Relaxed structures from a DFT study of these cases:
- atomic H on the Mo(110) surface; 1.8 H atoms/nm²
- subsurface interstitial H under the Mo(110) surface; 1.8 H atoms/nm²
- inward diffusion of H at the Mo(110) surface; 1.8 H atoms/nm²
- outward diffusion of H at the Mo(110) surface; 1.8 H atoms/nm²
- the transition state for diffusion of H into the Mo(110) surface; 1.8 H atoms/nm²

They can include metastable forms, forms that only their symmetry keeps from distorting, and reference structures, such as a clean host or a free molecule. Many lattices were held, and may come from another functional. Learned potentials proposed many of the starting structures, and made any amorphous part.

A slab (1 H and 48 Mo atoms), relaxed in rev-vdW-DF2 with the first 16 atoms held:
49
Lattice="7.7127 0 0 -2.5709 7.2716 0 0 0 24.6" pbc="T T F"
Mo 0 0 5.5
Mo 2.571 0.909 5.5
Mo 5.142 1.818 5.5
Mo 0 2.727 5.5
Mo 2.571 3.636 5.5
Mo 5.142 4.545 5.5
Mo 0 5.454 5.5
Mo 2.571 6.363 5.5
Mo 3.856 0 7.727
Mo 6.427 0.909 7.727
Mo 1.286 1.818 7.727
Mo 3.856 2.727 7.727
Mo -1.286 3.636 7.727
Mo 1.286 4.545 7.727
Mo 3.856 5.454 7.727
Mo -1.286 6.363 7.727
Mo 0 -0.001 9.958
Mo 2.571 0.909 9.957
Mo 5.142 1.817 9.958
Mo 0.001 2.728 9.959
Mo 2.571 3.636 9.958
Mo 5.142 4.544 9.957
Mo 0 5.454 9.958
Mo 2.571 6.363 9.959
Mo 6.429 0.91 12.186
Mo 1.288 1.818 12.189
Mo 3.858 2.727 12.188
Mo -1.285 3.638 12.189
Mo 1.284 4.542 12.19
Mo 3.856 5.453 12.187
Mo -1.285 6.364 12.188
Mo 1.285 7.27 12.187
Mo 2.572 0.903 14.423
Mo 5.141 1.818 14.427
Mo 0 2.726 14.436
Mo 2.57 3.637 14.436
Mo 5.136 4.544 14.423
Mo 0.002 5.452 14.436
Mo 2.574 6.366 14.421
Mo -2.57 7.271 14.427
Mo 6.408 0.883 16.545
Mo 3.836 0.004 16.567
Mo 1.278 1.806 16.591
Mo 3.859 2.73 16.552
Mo 6.418 3.626 16.591
Mo 1.304 4.572 16.567
Mo 3.866 5.437 16.567
Mo -1.284 6.366 16.551
H 0.381 3.267 17.673

A slab (1 H and 48 Mo atoms), relaxed in rev-vdW-DF2 with the first 16 atoms held:
49
Lattice="7.7127 0 0 -2.5709 7.2716 0 0 0 24.6" pbc="T T F"
Mo 0 0 5.5
Mo 2.571 0.909 5.5
Mo 5.142 1.818 5.5
Mo 0 2.727 5.5
Mo 2.571 3.636 5.5
Mo 5.142 4.545 5.5
Mo 0 5.454 5.5
Mo 2.571 6.363 5.5
Mo 3.856 0 7.727
Mo 6.427 0.909 7.727
Mo 1.286 1.818 7.727
Mo 3.856 2.727 7.727
Mo -1.286 3.636 7.727
Mo 1.286 4.545 7.727
Mo 3.856 5.454 7.727
Mo -1.286 6.363 7.727
Mo 0 0 9.955
Mo 2.57 0.908 9.959
Mo 5.141 1.819 9.958
Mo 0 2.728 9.958
Mo 2.572 3.636 9.958
Mo 5.142 4.544 9.959
Mo 0 5.454 9.955
Mo 2.571 6.363 9.958
Mo 3.857 0.001 12.187
Mo 6.436 0.904 12.181
Mo 1.286 1.819 12.188
Mo 3.858 2.729 12.182
Mo -1.285 3.636 12.187
Mo 1.278 4.552 12.181
Mo 3.857 5.454 12.188
Mo -1.29 6.357 12.189
Mo 2.538 0.863 14.42
Mo 5.202 1.806 14.419
Mo 0.014 2.728 14.433
Mo 2.539 3.688 14.42
Mo 5.144 4.549 14.446
Mo -0.006 5.446 14.436
Mo 2.567 6.377 14.433
Mo 5.136 7.263 14.436
H 3.546 2.287 15.083
Mo 1.275 1.828 16.543
Mo 1.299 7.265 16.543
Mo 6.437 0.918 16.606
Mo 6.427 3.632 16.565
Mo 1.291 4.556 16.606
Mo 3.853 5.452 16.565
Mo -1.287 6.36 16.589
Mo 3.903 2.792 16.743

A slab (1 H and 48 Mo atoms), relaxed in rev-vdW-DF2 with the first 16 atoms held:
49
Lattice="7.7127 0 0 -2.5709 7.2716 0 0 0 24.6" pbc="T T F"
Mo 0 0 5.5
Mo 2.571 0.909 5.5
Mo 5.142 1.818 5.5
Mo 0 2.727 5.5
Mo 2.571 3.636 5.5
Mo 5.142 4.545 5.5
Mo 0 5.454 5.5
Mo 2.571 6.363 5.5
Mo 3.856 0 7.727
Mo 6.427 0.909 7.727
Mo 1.286 1.818 7.727
Mo 3.856 2.727 7.727
Mo -1.286 3.636 7.727
Mo 1.286 4.545 7.727
Mo 3.856 5.454 7.727
Mo -1.286 6.363 7.727
Mo 5.14 1.816 9.95
Mo 2.569 0.906 9.959
Mo 0 2.726 9.958
Mo 2.565 3.639 9.954
Mo 5.141 4.545 9.958
Mo 0.005 5.46 9.962
Mo 2.569 6.36 9.959
Mo -2.566 7.267 9.954
Mo 6.464 0.852 12.177
Mo 1.278 1.818 12.2
Mo 3.791 2.741 12.176
Mo -1.245 3.691 12.179
Mo 1.291 4.551 12.199
Mo 3.86 5.446 12.2
Mo -1.28 6.369 12.199
Mo 1.279 7.261 12.205
H 5.461 2.268 12.783
Mo 2.564 0.904 14.452
Mo 5.128 1.799 14.537
Mo 0.009 2.724 14.464
Mo 2.569 3.635 14.455
Mo 5.137 4.551 14.463
Mo 0.001 5.454 14.456
Mo 2.569 6.355 14.451
Mo 5.141 7.269 14.457
Mo 6.428 0.897 16.611
Mo 1.284 1.817 16.578
Mo 3.851 2.72 16.611
Mo -1.28 3.637 16.587
Mo 1.285 4.543 16.587
Mo 3.86 5.447 16.579
Mo -1.283 6.357 16.587
Mo 1.281 7.259 16.592

A slab (1 H and 48 Mo atoms), relaxed in rev-vdW-DF2 with the first 16 atoms held:
49
Lattice="7.7127 0 0 -2.5709 7.2716 0 0 0 24.6" pbc="T T F"
Mo 0 0 5.5
Mo 2.571 0.909 5.5
Mo 5.142 1.818 5.5
Mo 0 2.727 5.5
Mo 2.571 3.636 5.5
Mo 5.142 4.545 5.5
Mo 0 5.454 5.5
Mo 2.571 6.363 5.5
Mo 3.856 0 7.727
Mo 6.427 0.909 7.727
Mo 1.286 1.818 7.727
Mo 3.856 2.727 7.727
Mo -1.286 3.636 7.727
Mo 1.286 4.545 7.727
Mo 3.856 5.454 7.727
Mo -1.286 6.363 7.727
Mo 0.004 0.005 9.959
Mo 2.569 0.909 9.96
Mo 5.143 1.818 9.96
Mo -0.004 2.722 9.959
Mo 2.572 3.633 9.959
Mo 5.146 4.542 9.952
Mo -0.004 5.457 9.952
Mo 2.57 6.365 9.959
Mo 3.857 0.01 12.195
Mo 6.427 0.916 12.203
Mo 1.287 1.811 12.203
Mo 3.857 2.717 12.195
Mo 6.419 3.631 12.198
Mo 1.231 4.525 12.153
Mo 3.911 5.474 12.153
Mo -1.277 6.368 12.198
H 2.571 4.999 13.322
Mo 0.006 0.003 14.45
Mo 2.57 0.899 14.456
Mo 5.143 1.829 14.457
Mo -0.006 2.725 14.45
Mo 2.571 3.585 14.504
Mo 5.15 4.546 14.461
Mo -0.008 5.454 14.46
Mo 2.571 6.414 14.505
Mo 3.855 0.006 16.602
Mo 6.435 0.92 16.595
Mo 1.28 1.807 16.595
Mo 3.859 2.72 16.602
Mo -1.283 3.635 16.589
Mo 1.279 4.536 16.589
Mo 3.865 5.462 16.588
Mo -1.285 6.365 16.59

A slab (1 H and 48 Mo atoms), relaxed in rev-vdW-DF2 with the first 16 atoms held:
49
Lattice="7.7127 0 0 -2.5709 7.2716 0 0 0 24.6" pbc="T T F"
Mo 0 0 5.5
Mo 2.571 0.909 5.5
Mo 5.142 1.818 5.5
Mo 0 2.727 5.5
Mo 2.571 3.636 5.5
Mo 5.142 4.545 5.5
Mo 0 5.454 5.5
Mo 2.571 6.363 5.5
Mo 3.856 0 7.727
Mo 6.427 0.909 7.727
Mo 1.286 1.818 7.727
Mo 3.856 2.727 7.727
Mo -1.286 3.636 7.727
Mo 1.286 4.545 7.727
Mo 3.856 5.454 7.727
Mo -1.286 6.363 7.727
Mo 5.147 1.814 9.949
Mo 2.566 3.639 9.949
Mo 2.568 0.904 9.954
Mo 0 2.726 9.961
Mo 5.144 4.548 9.958
Mo -0.001 5.455 9.964
Mo 2.571 6.362 9.961
Mo -2.569 7.271 9.964
Mo 3.839 2.703 12.114
Mo 6.429 0.911 12.198
Mo 1.282 1.817 12.199
Mo -1.271 3.64 12.192
Mo 1.287 4.547 12.198
Mo 3.856 5.468 12.191
Mo -1.283 6.366 12.194
Mo 1.286 7.268 12.199
H 4.202 3.215 13.814
Mo 2.569 0.906 14.449
Mo 0.008 0.016 14.455
Mo 5.171 1.777 14.481
Mo -0.007 2.732 14.454
Mo 2.523 3.649 14.482
Mo 5.183 4.603 14.484
Mo 0.012 5.466 14.455
Mo 2.578 6.358 14.454
Mo 3.852 0.005 16.588
Mo 6.432 0.909 16.609
Mo 1.286 1.82 16.589
Mo 3.845 2.72 16.616
Mo -1.278 3.647 16.579
Mo 1.277 4.553 16.61
Mo 3.858 5.468 16.579
Mo -1.277 6.382 16.6

A slab (1 H and 48 Mo atoms), relaxed in rev-vdW-DF2 with the first 16 atoms held:
49
Lattice="7.7127 0 0 -2.5709 7.2716 0 0 0 24.6" pbc="T T F"
Mo 0 0 5.5
Mo 2.571 0.909 5.5
Mo 5.142 1.818 5.5
Mo 0 2.727 5.5
Mo 2.571 3.636 5.5
Mo 5.142 4.545 5.5
Mo 0 5.454 5.5
Mo 2.571 6.363 5.5
Mo 3.856 0 7.727
Mo 6.427 0.909 7.727
Mo 1.286 1.818 7.727
Mo 3.856 2.727 7.727
Mo -1.286 3.636 7.727
Mo 1.286 4.545 7.727
Mo 3.856 5.454 7.727
Mo -1.286 6.363 7.727
Mo 2.572 0.908 9.96
Mo 5.142 1.819 9.96
Mo 0 2.727 9.955
Mo 2.571 3.635 9.959
Mo 5.14 4.544 9.959
Mo 0.002 5.453 9.959
Mo 2.571 6.363 9.958
Mo -2.57 7.27 9.954
Mo 3.856 -0.001 12.19
Mo 6.43 0.905 12.186
Mo 1.283 1.822 12.185
Mo 3.858 2.728 12.192
Mo -1.283 3.637 12.187
Mo 1.284 4.545 12.186
Mo 3.858 5.453 12.186
Mo -1.289 6.36 12.185
Mo 2.531 0.89 14.402
Mo 5.177 1.835 14.413
Mo 0.01 2.732 14.427
Mo 2.576 3.645 14.438
Mo 5.145 4.551 14.435
Mo -0.002 5.447 14.434
Mo 2.568 6.355 14.436
Mo 5.132 7.269 14.426
H 3.839 1.371 15.644
Mo 6.442 0.912 16.559
Mo 1.271 1.819 16.556
Mo 3.863 2.884 16.634
Mo -1.281 3.651 16.583
Mo 1.285 4.512 16.599
Mo 3.862 5.489 16.6
Mo -1.285 6.347 16.581
Mo 1.286 7.124 16.627

A slab (1 H and 48 Mo atoms), relaxed in rev-vdW-DF2 with the first 16 atoms held:
49
Lattice="7.7127 0 0 -2.5709 7.2716 0 0 0 24.6" pbc="T T F"
Mo 0 0 5.5
Mo 2.571 0.909 5.5
Mo 5.142 1.818 5.5
Mo 0 2.727 5.5
Mo 2.571 3.636 5.5
Mo 5.142 4.545 5.5
Mo 0 5.454 5.5
Mo 2.571 6.363 5.5
Mo 3.856 0 7.727
Mo 6.427 0.909 7.727
Mo 1.286 1.818 7.727
Mo 3.856 2.727 7.727
Mo -1.286 3.636 7.727
Mo 1.286 4.545 7.727
Mo 3.856 5.454 7.727
Mo -1.286 6.363 7.727
Mo -0.001 0.001 9.956
Mo 2.57 0.908 9.959
Mo 5.142 1.817 9.956
Mo 0.001 2.728 9.959
Mo 2.57 3.636 9.958
Mo 5.141 4.544 9.959
Mo 0 5.453 9.958
Mo 2.572 6.364 9.958
Mo 6.432 0.915 12.188
Mo 1.286 1.818 12.188
Mo 3.864 2.719 12.183
Mo -1.285 3.636 12.188
Mo 1.284 4.542 12.181
Mo 3.856 5.452 12.188
Mo -1.295 6.367 12.183
Mo 1.284 7.27 12.188
Mo 0.005 0.008 14.435
Mo 2.574 0.894 14.433
Mo 5.147 1.826 14.435
Mo -0.003 2.723 14.446
Mo 2.601 3.584 14.422
Mo 5.127 4.543 14.433
Mo -0.059 5.465 14.422
Mo 2.604 6.409 14.419
H 1.6 4.989 15.097
Mo 3.843 0.007 16.54
Mo 3.868 5.442 16.54
Mo 6.43 0.911 16.591
Mo 1.287 1.818 16.567
Mo 3.849 2.715 16.606
Mo -1.285 3.636 16.567
Mo -1.293 6.351 16.606
Mo 1.234 4.47 16.75
